Relaxed structures: Im-3m Li(100) on Cmcm Al2TiO5(011)

4 cells of Li(100) on 1 of Al2TiO5(011), with [001] along [100]; the film is strained by +3.4% and −3.5% in the plane and −0.3% along its normal. The learned potential PET-MAD placed the film on the substrate, for up to three pairs of terminations. DFT then relaxed up to 6 Å on each side of the interface, with the rest of the substrate held and the rest of the film rigid, and the same atoms of each slab alone.

The interface (24 Al, 28 Li, 60 O and 12 Ti atoms), relaxed in r2SCAN+rVV10:
124
Lattice="3.5901 0 0 0 13.4145 0 0 0 44.8" pbc="T T F"
O 1.794 4.045 6.579
O 3.587 6.418 6.921
Ti 3.589 4.654 7.079
Al 1.795 2.239 7.308
O 0 2.455 7.326
O 1.794 0.435 7.494
Al 3.589 7.832 7.995
O 3.589 9.707 8.046
O 1.793 8.042 8.274
Al 1.794 9.977 8.594
O 3.589 4.511 8.863
Ti 1.794 0.113 9.207
O 1.795 2.381 9.163
O 1.794 11.673 9.27
Al 3.59 2.61 9.4
O 0 0.663 9.84
O 0 7.181 9.853
Ti 1.796 7.689 10.392
O 1.794 9.512 10.388
Al 0 5.22 10.525
O 1.795 5.596 10.744
O 0 3.41 11.019
Al 1.795 11.203 11.156
O 1.794 13.104 11.494
O 3.59 11.371 11.567
Al 3.589 13.339 11.897
O 1.795 7.673 12.185
O 0 5.478 12.457
Al 1.795 5.852 12.702
O 0 1.543 12.782
Ti 0 3.376 12.832
O 1.795 10.405 13.164
O 1.795 3.897 13.371
Ti 0 10.926 13.704
Al 1.795 8.45 13.833
O 0 12.759 13.753
O 0 8.825 14.079
O 1.795 6.629 14.35
Al 0 0.966 14.585
O 0 2.931 14.92
O 1.795 1.199 14.967
Al 1.795 3.164 15.302
O 0 10.915 15.537
O 1.795 8.72 15.808
O 1.795 4.785 16.134
Al 0 9.095 16.054
Ti 1.795 6.619 16.184
O 0 0.233 16.516
O 0 7.14 16.723
Ti 1.795 0.754 17.055
O 1.795 2.587 17.105
Al 0 11.693 17.185
O 1.795 12.067 17.43
O 0 9.872 17.702
Al 1.795 4.209 17.937
O 0 4.442 18.319
O 1.795 6.174 18.272
Al 0 6.407 18.654
O 1.795 0.744 18.889
O 0 11.963 19.16
Al 1.795 12.337 19.406
O 0 8.028 19.486
Ti 0 9.861 19.535
O 1.795 3.476 19.868
O 1.795 10.383 20.074
Ti 0 3.997 20.407
Al 1.795 1.521 20.537
O 0 5.83 20.457
O 0 1.895 20.782
O 1.794 13.104 21.047
Al 0 7.452 21.295
O 0.002 9.391 21.687
O 1.795 7.664 21.766
Al 1.797 9.607 22.081
O 3.587 3.975 22.244
O 1.795 1.786 22.516
Al 3.59 2.186 22.734
Ti 1.798 13.131 22.847
O 1.806 11.244 22.894
O 3.588 6.676 23.394
O 0.003 0.179 23.459
Al 3.584 4.725 23.863
Ti 1.793 7.215 23.915
O 1.802 9.072 23.998
O 1.789 5.009 24.119
O 3.585 2.886 24.414
Al 1.814 10.764 24.638
O 1.8 12.69 25.055
Al 0.003 12.925 25.222
O 0.016 11.001 25.286
O 1.793 6.986 25.797
O 3.58 4.998 25.928
Al 1.785 5.145 25.96
Ti 3.564 2.683 26.243
O 3.577 0.825 26.449
O 1.774 3.316 26.644
Li 0.009 7.165 26.58
Li 0.155 10.437 27.128
Li 1.726 0.398 27.419
Li 1.679 3.523 28.5
Li 2.281 8.615 29.194
Li 3.291 5.598 29.603
Li 2.933 11.873 29.577
Li 3.304 1.683 29.909
Li 1.307 0.071 31.439
Li 1.286 3.659 31.35
Li 1.231 7.014 31.446
Li 1.038 10.217 31.35
Li 2.992 1.893 33.105
Li 2.992 5.247 33.105
Li 2.992 8.601 33.105
Li 2.992 11.954 33.105
Li 1.196 0.221 34.785
Li 1.196 3.574 34.785
Li 1.196 6.928 34.785
Li 1.196 10.282 34.785
Li 2.993 1.904 36.455
Li 2.993 5.258 36.455
Li 2.993 8.611 36.455
Li 2.993 11.965 36.455
Li 1.197 0.229 38.299
Li 1.197 3.583 38.299
Li 1.197 6.936 38.299
Li 1.197 10.29 38.299

The slab of Cmcm Al2TiO5(011) alone (24 Al, 60 O and 12 Ti atoms), relaxed in r2SCAN+rVV10:
96
Lattice="3.5901 0 0 0 13.4145 0 0 0 33.6" pbc="T T F"
O 1.794 4.045 6.762
O 3.587 6.418 7.104
Ti 3.589 4.654 7.262
Al 1.795 2.239 7.491
O 0 2.455 7.509
O 1.794 0.435 7.677
Al 3.589 7.832 8.178
O 3.589 9.707 8.229
O 1.793 8.042 8.457
Al 1.794 9.977 8.777
O 3.589 4.511 9.046
O 1.795 2.381 9.346
Ti 1.794 0.113 9.39
O 1.794 11.673 9.453
Al 3.59 2.61 9.583
O 0 0.663 10.023
O 0 7.181 10.036
Ti 1.796 7.689 10.575
O 1.794 9.512 10.571
Al 0 5.22 10.709
O 1.795 5.596 10.927
O 0 3.41 11.202
Al 1.795 11.203 11.339
O 1.794 13.104 11.677
O 3.59 11.371 11.75
Al 3.589 13.339 12.08
O 1.795 7.673 12.368
O 0 5.478 12.64
Al 1.795 5.852 12.885
O 0 1.543 12.965
Ti 0 3.376 13.015
O 1.795 10.405 13.347
O 1.795 3.897 13.554
Ti 0 10.926 13.886
O 0 12.759 13.936
Al 1.795 8.45 14.016
O 0 8.825 14.262
O 1.795 6.629 14.533
Al 0 0.966 14.768
O 0 2.931 15.103
O 1.795 1.199 15.15
Al 1.795 3.164 15.485
O 0 10.915 15.72
O 1.795 8.72 15.991
Al 0 9.095 16.237
O 1.795 4.785 16.317
Ti 1.795 6.619 16.367
O 0 0.233 16.699
O 0 7.14 16.906
Ti 1.795 0.754 17.238
O 1.795 2.587 17.288
Al 0 11.693 17.368
O 1.795 12.067 17.613
O 0 9.872 17.885
Al 1.795 4.209 18.12
O 0 4.442 18.502
O 1.795 6.174 18.455
Al 0 6.407 18.837
O 1.795 0.744 19.072
O 0 11.963 19.343
Al 1.795 12.337 19.589
O 0 8.028 19.669
Ti 0 9.861 19.718
O 1.795 3.476 20.051
O 1.795 10.383 20.258
Ti 0 3.997 20.59
O 0 5.83 20.64
Al 1.795 1.521 20.72
O 0 1.895 20.965
O 1.795 13.109 21.227
Al 0 7.448 21.526
O 1.795 7.682 21.927
O 0 9.413 21.858
Al 1.795 9.583 22.274
O 0 3.969 22.412
O 1.795 1.778 22.677
Al 0 2.159 22.901
O 1.795 11.272 23.031
Ti 1.795 13.104 23.03
O 0 0.198 23.569
O 0 6.713 23.586
Al 0 4.761 24.036
Ti 1.795 7.26 24.226
O 1.795 9.116 24.157
O 1.795 4.996 24.267
O 0 2.857 24.564
Al 1.795 10.811 24.829
O 1.795 12.749 25.139
O 0 11.08 25.373
Al 0 12.957 25.43
O 1.795 6.944 25.941
O 0 4.921 26.083
Al 1.795 5.134 26.12
Ti 0 2.712 26.353
O 0 0.952 26.508
O 1.795 3.336 26.838

The strained slab of Im-3m Li(100) alone (28 Li atoms), relaxed in r2SCAN+rVV10:
28
Lattice="3.5901 0 0 0 13.4145 0 0 0 24" pbc="T T F"
Li 1.202 0.252 6.822
Li 1.178 3.61 6.828
Li 1.186 6.957 6.835
Li 1.206 10.309 6.823
Li 2.985 1.921 8.659
Li 2.976 5.278 8.672
Li 2.99 8.636 8.663
Li 2.997 11.978 8.662
Li 1.193 0.232 10.316
Li 1.187 3.587 10.32
Li 1.194 6.944 10.316
Li 1.196 10.293 10.324
Li 2.99 1.9 11.983
Li 2.99 5.254 11.983
Li 2.99 8.607 11.983
Li 2.99 11.961 11.983
Li 1.194 0.228 13.664
Li 1.194 3.581 13.664
Li 1.194 6.935 13.664
Li 1.194 10.288 13.664
Li 2.991 1.911 15.333
Li 2.991 5.264 15.333
Li 2.991 8.618 15.333
Li 2.991 11.972 15.333
Li 1.195 0.236 17.178
Li 1.195 3.589 17.178
Li 1.195 6.943 17.178
Li 1.195 10.297 17.178
